Relaxed structures: I4/mmm In(001) on P4/nmm LaOBr(001)

8 cells of In(001) on 5 of LaOBr(001), with [1-10] along [120]; the film is strained by −0.9% and −0.9% in the plane and +2.4% along its normal. The learned potential PET-MAD placed the film on the substrate, for up to three pairs of terminations. DFT then relaxed up to 6 Å on each side of the interface, with the rest of the substrate held and the rest of the film rigid, and the same atoms of each slab alone.

The interface (Br30In40La30O30), relaxed in r2SCAN+rVV10:
130
Lattice="4.1433 8.2866 0 -8.2866 4.1433 0 0 0 46.08" pbc="T T F"
Br -6.216 4.146 6.508
Br -2.073 4.146 6.508
Br 2.07 4.146 6.508
Br -2.073 8.29 6.508
Br 2.07 8.29 6.508
La -4.14 2.072 8.097
La 0.003 2.072 8.097
La -4.14 6.215 8.097
La 0.003 6.215 8.097
La -4.14 10.358 8.097
O -2.067 2.072 9.291
O -8.28 4.145 9.293
O -4.136 4.145 9.293
O 0.007 4.145 9.293
O -6.21 6.216 9.291
O -2.067 6.216 9.291
O 2.076 6.216 9.291
O -4.136 8.289 9.293
O 0.007 8.289 9.293
O -2.067 10.359 9.291
La -6.214 4.146 10.494
La -2.071 4.146 10.494
La 2.073 4.146 10.494
La -2.07 8.289 10.494
La 2.073 8.289 10.494
Br -4.143 2.072 11.986
Br 0 2.072 11.986
Br -4.143 6.215 11.986
Br 0 6.215 11.986
Br -4.143 10.358 11.986
Br -6.215 4.143 14.011
Br -2.072 4.143 14.011
Br 2.072 4.143 14.011
Br -2.072 8.287 14.011
Br 2.072 8.287 14.011
La -4.143 2.072 15.504
La 0 2.072 15.504
La -4.143 6.215 15.504
La 0 6.215 15.504
La -4.143 10.358 15.504
O 0 0 16.699
O -2.072 2.072 16.699
O -4.143 4.143 16.699
O 0 4.143 16.699
O -6.215 6.215 16.699
O -2.072 6.215 16.699
O 2.072 6.215 16.699
O -4.143 8.287 16.699
O 0 8.287 16.699
O -2.072 10.358 16.699
La -6.215 4.143 17.893
La -2.072 4.143 17.893
La 2.072 4.143 17.893
La -2.072 8.287 17.893
La 2.072 8.287 17.893
Br -4.143 2.072 19.387
Br 0 2.072 19.387
Br -4.143 6.215 19.387
Br 0 6.215 19.387
Br -4.143 10.358 19.387
Br -6.215 4.143 21.412
Br -2.072 4.143 21.412
Br 2.072 4.143 21.412
Br -2.072 8.287 21.412
Br 2.072 8.287 21.412
La -4.144 2.072 22.892
La 0.001 2.071 22.893
La -4.144 6.214 22.892
La 0 6.215 22.893
La -4.143 10.359 22.892
O -2.072 2.072 24.085
O -8.286 4.142 24.088
O -4.143 4.144 24.088
O 0 4.143 24.088
O -6.215 6.214 24.088
O -2.072 6.215 24.088
O 2.072 6.215 24.088
O -4.143 8.287 24.084
O 0 8.287 24.087
O -2.071 10.358 24.088
La -6.215 4.143 25.28
La -2.073 4.142 25.274
La -6.214 8.285 25.272
La -2.073 8.288 25.272
La 2.073 8.288 25.272
Br -4.134 2.081 26.833
Br -0.008 2.062 26.832
Br -4.154 6.223 26.833
Br -0.001 6.216 26.832
Br -4.134 10.349 26.832
In -6.183 4.114 30.117
In -2.033 2.034 30.214
In 1.099 3.154 30.225
In -2.989 5.121 30.208
In 3.07 7.24 30.23
In -4.103 8.258 30.215
In -1.021 9.214 30.222
In 0.043 6.184 30.352
In 0.09 1.016 32.582
In -4.152 3.068 32.57
In -5.126 6.131 32.572
In -3.074 10.373 32.581
In -1.02 4.073 32.684
In 2.152 5.123 32.695
In -2.071 7.236 32.684
In 1.096 8.296 32.695
In -1.997 2.053 35.041
In 1.11 3.089 35.041
In -6.141 4.125 35.041
In -3.033 5.16 35.041
In 0.074 6.196 35.041
In 3.182 7.232 35.041
In -4.069 8.268 35.041
In -0.961 9.304 35.041
In 0.075 1.01 37.416
In -4.068 3.081 37.416
In -0.961 4.117 37.416
In 2.147 5.153 37.416
In -5.104 6.189 37.416
In -1.997 7.224 37.416
In 1.111 8.26 37.416
In -3.032 10.332 37.416
In -1.996 2.051 39.808
In 1.111 3.087 39.808
In -6.139 4.123 39.808
In -3.032 5.159 39.808
In 0.075 6.194 39.808
In 3.183 7.23 39.808
In -4.068 8.266 39.808
In -0.96 9.302 39.808

The strained slab of I4/mmm In(001) alone (In40), relaxed in r2SCAN+rVV10:
40
Lattice="4.1433 8.2866 0 -8.2866 4.1433 0 0 0 23.04" pbc="T T F"
In -2.01 2.057 6.753
In 1.098 3.093 6.753
In -6.153 4.129 6.753
In -3.046 5.164 6.753
In 0.062 6.2 6.753
In 3.169 7.236 6.753
In -4.081 8.272 6.753
In -0.974 9.308 6.753
In 0.062 1.018 9.145
In -4.082 3.09 9.145
In -0.974 4.125 9.145
In 2.133 5.161 9.145
In -5.117 6.197 9.145
In -2.01 7.233 9.145
In 1.097 8.269 9.145
In -3.046 10.34 9.145
In -2.01 2.057 11.52
In 1.098 3.092 11.52
In -6.153 4.128 11.52
In -3.046 5.164 11.52
In 0.062 6.2 11.52
In 3.169 7.236 11.52
In -4.081 8.271 11.52
In -0.974 9.307 11.52
In 0.063 1.013 13.895
In -4.081 3.085 13.895
In -0.973 4.121 13.895
In 2.134 5.157 13.895
In -5.116 6.192 13.895
In -2.009 7.228 13.895
In 1.099 8.264 13.895
In -3.045 10.336 13.895
In -2.009 2.055 16.287
In 1.099 3.091 16.287
In -6.152 4.126 16.287
In -3.044 5.162 16.287
In 0.063 6.198 16.287
In 3.171 7.234 16.287
In -4.08 8.27 16.287
In -0.973 9.306 16.287
